Relaxed crystal structures

Ba3Sb2P4 (P4/mmm), relaxed in r2SCAN:
{"group": "P4/mmm", "cell": {"a": 4.308, "c": 16.38}, "sites": [["Ba", "1a", 0, 0, 0], ["Ba", "2g", 0, 0, 0.2885], ["Sb", "1b", 0, 0, 0.5], ["Sb", "1d", 0.5, 0.5, 0.5], ["P", "2h", 0.5, 0.5, 0.0993], ["P", "2h", 0.5, 0.5, 0.2266]]}

Ba3Sb2P4 (P21/c), relaxed in r2SCAN:
{"group": "P2_1/c", "cell": {"a": 6.664, "b": 12.686, "c": 8.258, "beta": 127.7}, "sites": [["Ba", "2a", 0, 0, 0], ["Ba", "4e", 0.7461, 0.1676, 0.4124], ["P", "4e", 0.4594, 0.399, 0.1237], ["Sb", "4e", 0.3482, 0.3774, 0.372], ["P", "4e", 0.1924, 0.1868, 0.3388]]}

Ba3Sb2P4 (P-1), relaxed in r2SCAN:
{"group": "P-1", "cell": {"a": 6.637, "b": 13.011, "c": 8.215, "alpha": 87.56, "beta": 127.46, "gamma": 92.48}, "sites": [["Ba", "1a", 0, 0, 0], ["Ba", "1g", 0, 0.5, 0.5], ["Ba", "2i", 0.7202, 0.1581, 0.3959], ["Ba", "2i", 0.7447, 0.3089, 0.9146], ["Sb", "2i", 0.4131, 0.4049, 0.0929], ["Sb", "2i", 0.3209, 0.3584, 0.3864], ["P", "2i", 0.1898, 0.1679, 0.3518], ["P", "2i", 0.4379, 0.0977, 0.6589], ["P", "2i", 0.3057, 0.1275, 0.8488], ["P", "2i", 0.1499, 0.2819, 0.7972]]}

Ba3Sb2P4 (P21/c), relaxed in r2SCAN:
{"group": "P2_1/c", "cell": {"a": 6.591, "b": 39.512, "c": 8.084, "beta": 126.79}, "sites": [["Ba", "2a", 0, 0, 0], ["Ba", "4e", -0.0041, 0.1538, 0.4727], ["Ba", "4e", 0.7271, 0.0504, 0.4101], ["Ba", "4e", 0.7336, 0.1003, 0.9126], ["Ba", "4e", 0.2234, 0.2072, 0.0868], ["P", "4e", 0.4285, 0.12, 0.1433], ["P", "4e", 0.3123, 0.1119, 0.3516], ["P", "4e", 0.1819, 0.0596, 0.3462], ["P", "4e", 0.4289, 0.0329, 0.6454], ["P", "4e", 0.3088, 0.0416, 0.853], ["P", "4e", 0.1791, 0.0945, 0.8384], ["Sb", "4e", 0.5649, 0.3145, 0.4059], ["Sb", "4e", 0.6454, 0.3004, 0.1062], ["Sb", "4e", 0.8247, 0.2329, 0.2216]]}

Ba3Sb2P4 (P21/m), relaxed in r2SCAN:
{"group": "P2_1/m", "cell": {"a": 16.886, "b": 4.531, "c": 7.985, "beta": 93.56}, "sites": [["Ba", "2e", 0.6921, 0.75, 0.2624], ["Ba", "2e", 0.5594, 0.75, 0.7477], ["Ba", "2e", 0.8952, 0.25, 0.8242], ["Sb", "2e", 0.8921, 0.75, 0.1775], ["Sb", "2e", -0.0343, 0.25, 0.3572], ["P", "2e", 0.7065, 0.25, 0.9135], ["P", "2e", 0.7126, 0.25, 0.6453], ["P", "2e", 0.5966, 0.25, 0.0237], ["P", "2e", 0.6081, 0.25, 0.4864]]}

BaP2 (P21/m), relaxed in r2SCAN:
{"group": "P2_1/m", "cell": {"a": 9.327, "b": 4.704, "c": 8.294, "beta": 91.01}, "sites": [["Ba", "2e", 0.8103, 0.75, 0.194], ["Ba", "2e", 0.6137, 0.75, 0.7043], ["P", "2e", 0.8358, 0.25, 0.8754], ["P", "2e", 0.8762, 0.25, 0.6223], ["P", "2e", 0.6291, 0.25, -0.0265], ["P", "2e", 0.7058, 0.25, 0.4502]]}

Ba3Sb2P4 (P21), relaxed in r2SCAN:
{"group": "P2_1", "cell": {"a": 6.613, "b": 12.94, "c": 8.183, "beta": 127.43}, "sites": [["Ba", "2a", 0.004, 0.005, 0.699], ["Ba", "2a", 0.733, 0.1757, 0.1322], ["Ba", "2a", 0.7424, 0.3198, 0.6572], ["Sb", "2a", 0.4217, 0.4146, 0.8469], ["Sb", "2a", 0.3136, 0.3704, 0.1323], ["P", "2a", 0.1932, 0.177, 0.0799], ["P", "2a", 0.4447, 0.106, 0.386], ["P", "2a", 0.3204, 0.1337, 0.5836], ["P", "2a", 0.1597, 0.2871, 0.5532]]}

Ba3Sb2P4 (P21), relaxed in r2SCAN:
{"group": "P2_1", "cell": {"a": 6.839, "b": 12.619, "c": 8.229, "beta": 129.02}, "sites": [["Ba", "2a", 0.0269, -0.005, 0.7269], ["Ba", "2a", 0.7184, 0.1724, 0.1564], ["Ba", "2a", 0.7164, 0.3485, 0.6513], ["Sb", "2a", 0.3385, 0.4064, 0.1134], ["Sb", "2a", 0.1697, 0.1946, 0.0942], ["P", "2a", 0.4742, 0.1145, 0.4553], ["P", "2a", 0.3109, 0.1394, 0.6176], ["P", "2a", 0.1694, 0.3002, 0.5848], ["P", "2a", 0.4259, 0.4077, 0.848]]}

Ba3Sb2P4 (P21), relaxed in r2SCAN:
{"group": "P2_1", "cell": {"a": 6.822, "b": 12.918, "c": 16.228, "beta": 128.8}, "sites": [["Ba", "2a", -0.0205, -0.0627, 0.611], ["Ba", "2a", 0.0711, 0, 0.1561], ["Ba", "2a", 0.2275, 0.1221, 0.4517], ["Ba", "2a", 0.3172, 0.1092, 0.9649], ["Ba", "2a", 0.2433, 0.3295, 0.7052], ["Ba", "2a", 0.2719, 0.3058, 0.2001], ["Sb", "2a", 0.6217, 0.3514, 0.6158], ["Sb", "2a", 0.8421, 0.1543, 0.687], ["Sb", "2a", 0.5722, 0.0821, 0.7521], ["Sb", "2a", 0.8045, 0.1735, 0.9518], ["P", "2a", 0.7366, 0.3652, 0.9504], ["P", "2a", 0.4515, 0.371, 0.9735], ["P", "2a", 0.6666, 0.3612, 0.1463], ["P", "2a", 0.8407, 0.2073, 0.2154], ["P", "2a", 0.6251, 0.091, 0.2301], ["P", "2a", 0.6503, 0.1053, 0.3786], ["P", "2a", 0.8281, 0.2547, 0.4546], ["P", "2a", 0.6109, 0.3794, 0.4511]]}

Ba3Sb2P4 (P21/c), relaxed in r2SCAN:
{"group": "P2_1/c", "cell": {"a": 8.217, "b": 12.992, "c": 10.56, "beta": 91.41}, "sites": [["Ba", "2a", 0, 0, 0], ["Ba", "2d", 0.5, 0, 0.5], ["Ba", "4e", 0.023, 0.1697, 0.6277], ["Ba", "4e", 0.4773, 0.6766, 0.3711], ["Sb", "4e", 0.2918, 0.6339, 0.6628], ["Sb", "4e", 0.3739, 0.0849, 0.7905], ["P", "4e", 0.0728, 0.6066, 0.2249], ["P", "4e", 0.1861, 0.1357, 0.3448], ["P", "4e", 0.2117, 0.2075, 0.921], ["P", "4e", 0.2578, 0.675, 0.1034]]}

Ba3Sb2P4 (P21/c), relaxed in r2SCAN:
{"group": "P2_1/a", "cell": {"a": 10.6, "b": 12.899, "c": 8.192, "beta": 88.61}, "sites": [["Ba", "4e", 0.7736, -0.0044, 0.1998], ["Ba", "4e", 0.1084, 0.1658, 0.2913], ["Ba", "4e", 0.1223, 0.3206, 0.7837], ["Sb", "4e", 0.9606, 0.4097, 0.156], ["Sb", "4e", 0.8915, 0.3584, 0.4883], ["P", "4e", 0.838, 0.1651, 0.4916], ["P", "4e", 0.9724, 0.102, 0.6661], ["P", "4e", 0.9169, 0.1317, 0.9277], ["P", "4e", 0.8367, 0.2871, 0.9816]]}

Ba3Sb2P4 (P21), relaxed in r2SCAN:
{"group": "P2_1", "cell": {"a": 6.717, "b": 12.62, "c": 8.416, "beta": 126.11}, "sites": [["Ba", "2a", 0.9536, 0, 0.2313], ["Ba", "2a", 0.6805, 0.1398, 0.5972], ["Ba", "2a", 0.7632, 0.3404, 0.1473], ["Sb", "2a", 0.3627, 0.1157, 0.8783], ["Sb", "2a", 0.1805, 0.2031, 0.0799], ["P", "2a", 0.2951, 0.396, 0.1876], ["P", "2a", 0.5322, 0.3909, 0.5082], ["P", "2a", 0.2986, 0.3687, 0.6084], ["P", "2a", 0.1468, 0.2047, 0.5475]]}

Ba3Sb2P4 (P-1), relaxed in r2SCAN:
{"group": "P-1", "cell": {"a": 8.382, "b": 8.977, "c": 10.371, "alpha": 80.87, "beta": 83.37, "gamma": 127.93}, "sites": [["Ba", "2i", 0.7808, 0.9395, 0.3105], ["Ba", "2i", 0.4326, 0.2614, 0.2202], ["Ba", "2i", 0.1575, 0.6056, 0.2227], ["Sb", "2i", 0.3267, 0.783, 0.5231], ["Sb", "2i", 0.9909, 0.7621, 0.4767], ["P", "2i", 0.1692, 0.9446, 0.0285], ["P", "2i", 0.3335, 0.262, 0.9286], ["P", "2i", 0.8891, 0.7083, 0.9722], ["P", "2i", 0.4022, 0.9314, -0.0696]]}

Ba3Sb2P4 (P21/c), relaxed in r2SCAN:
{"group": "P2_1/c", "cell": {"a": 16.485, "b": 12.949, "c": 8.058, "beta": 104.5}, "sites": [["Ba", "2a", 0, 0, 0], ["Ba", "4e", 0.339, 0.0187, 0.6511], ["Ba", "4e", 0.2418, 0.181, 0.1546], ["Ba", "4e", 0.5643, 0.1435, 0.8016], ["Ba", "4e", 0.9223, 0.1742, 0.4905], ["P", "4e", 0.1398, 0.3929, 0.0111], ["P", "4e", 0.1027, 0.3542, 0.2601], ["P", "4e", 0.0654, 0.1899, 0.2813], ["P", "4e", 0.4857, 0.3752, 0.6675], ["P", "4e", 0.434, 0.3646, 0.8972], ["P", "4e", 0.3968, 0.204, 0.9481], ["Sb", "4e", 0.8116, 0.4282, 0.2691], ["Sb", "4e", 0.7818, 0.4055, 0.6014], ["Sb", "4e", 0.7109, 0.2081, 0.5539]]}

Ba3Sb2P4 (P21/c), relaxed in r2SCAN:
{"group": "P2_1/a", "cell": {"a": 10.642, "b": 12.633, "c": 8.29, "beta": 91.73}, "sites": [["Ba", "4e", 0.7374, 0.9957, 0.2024], ["Ba", "4e", 0.1025, 0.1565, 0.2757], ["Ba", "4e", 0.1045, 0.3298, 0.806], ["Sb", "4e", 0.9069, 0.3844, 0.4526], ["Sb", "4e", 0.8285, 0.1729, 0.5079], ["P", "4e", 0.9865, 0.1017, 0.7144], ["P", "4e", 0.9048, 0.1239, 0.9557], ["P", "4e", 0.8344, 0.2857, 1.0054], ["P", "4e", 0.9604, 0.3907, 0.1482]]}

Ba3Sb2P4 (Cc), relaxed in r2SCAN:
{"group": "Cc", "cell": {"a": 8.057, "b": 10.445, "c": 13.363, "beta": 84.56}, "sites": [["Ba", "4a", 0.975, 0.7568, 0.005], ["Ba", "4a", -0.014, 0.1154, 0.1645], ["Ba", "4a", 0.4824, 0.1121, 0.3129], ["Sb", "4a", 0.8171, 0.9571, 0.4125], ["Sb", "4a", 0.1618, 0.8983, 0.3737], ["P", "4a", 0.2108, 0.8489, 0.1821], ["P", "4a", 0.4106, 0.9622, 0.1045], ["P", "4a", 0.6665, 0.8979, 0.1453], ["P", "4a", 0.6624, 0.8181, 0.2958]]}

BaSb2 (P21/c), relaxed in r2SCAN:
{"group": "P2_1/c", "cell": {"a": 7.244, "b": 13.884, "c": 8.857, "beta": 128.14}, "sites": [["Ba", "2a", 0, 0, 0], ["Ba", "4e", 0.6943, 0.1781, 0.3941], ["Sb", "4e", 0.4441, 0.4165, 0.1349], ["Sb", "4e", 0.309, 0.381, 0.3738], ["Sb", "4e", 0.1258, 0.1931, 0.3072]]}

Ba3Sb2P4 (P21), relaxed in r2SCAN:
{"group": "P2_1", "cell": {"a": 6.676, "b": 13.076, "c": 8.012, "beta": 126.64}, "sites": [["Ba", "2a", 0.0379, 0.985, 0.7842], ["Ba", "2a", 0.7287, 0.1607, 0.1619], ["Ba", "2a", 0.6903, 0.3344, 0.6259], ["Sb", "2a", 0.1599, 0.2219, 0.0754], ["Sb", "2a", 0.4253, 0.0965, 0.4292], ["P", "2a", 0.2645, 0.1554, 0.6389], ["P", "2a", 0.1561, 0.3164, 0.5771], ["P", "2a", 0.4241, 0.4014, 0.8655], ["P", "2a", 0.326, 0.3996, 0.0852]]}

Ba3Sb2P4 (P-1), relaxed in r2SCAN:
{"group": "P-1", "cell": {"a": 8.67, "b": 8.637, "c": 14.898, "alpha": 96.43, "beta": 98.41, "gamma": 90.01}, "sites": [["Ba", "2i", 0.0782, 0.2976, 0.3171], ["Ba", "2i", 0.1762, 0.1737, 0.7045], ["Ba", "2i", 0.2411, 0.921, 0.9634], ["Ba", "2i", 0.2607, 0.4435, 0.0428], ["Ba", "2i", 0.3244, 0.8137, 0.2977], ["Ba", "2i", 0.4197, 0.7036, 0.6814], ["Sb", "2i", 0.1242, 0.8825, 0.5029], ["Sb", "2i", 0.1343, 0.4241, 0.5421], ["Sb", "2i", 0.3629, 0.5668, 0.4574], ["Sb", "2i", 0.3727, 0.1139, 0.4968], ["P", "2i", 0.0174, 0.5749, 0.185], ["P", "2i", 0.0233, 0.7609, 0.0919], ["P", "2i", 0.0681, 0.9909, 0.1757], ["P", "2i", 0.2118, 0.5543, 0.8432], ["P", "2i", 0.2884, 0.1136, 0.1563], ["P", "2i", 0.4258, 0.4245, 0.8142], ["P", "2i", 0.4758, 0.2383, 0.9077], ["P", "2i", 0.4809, 0.0085, 0.8244]]}
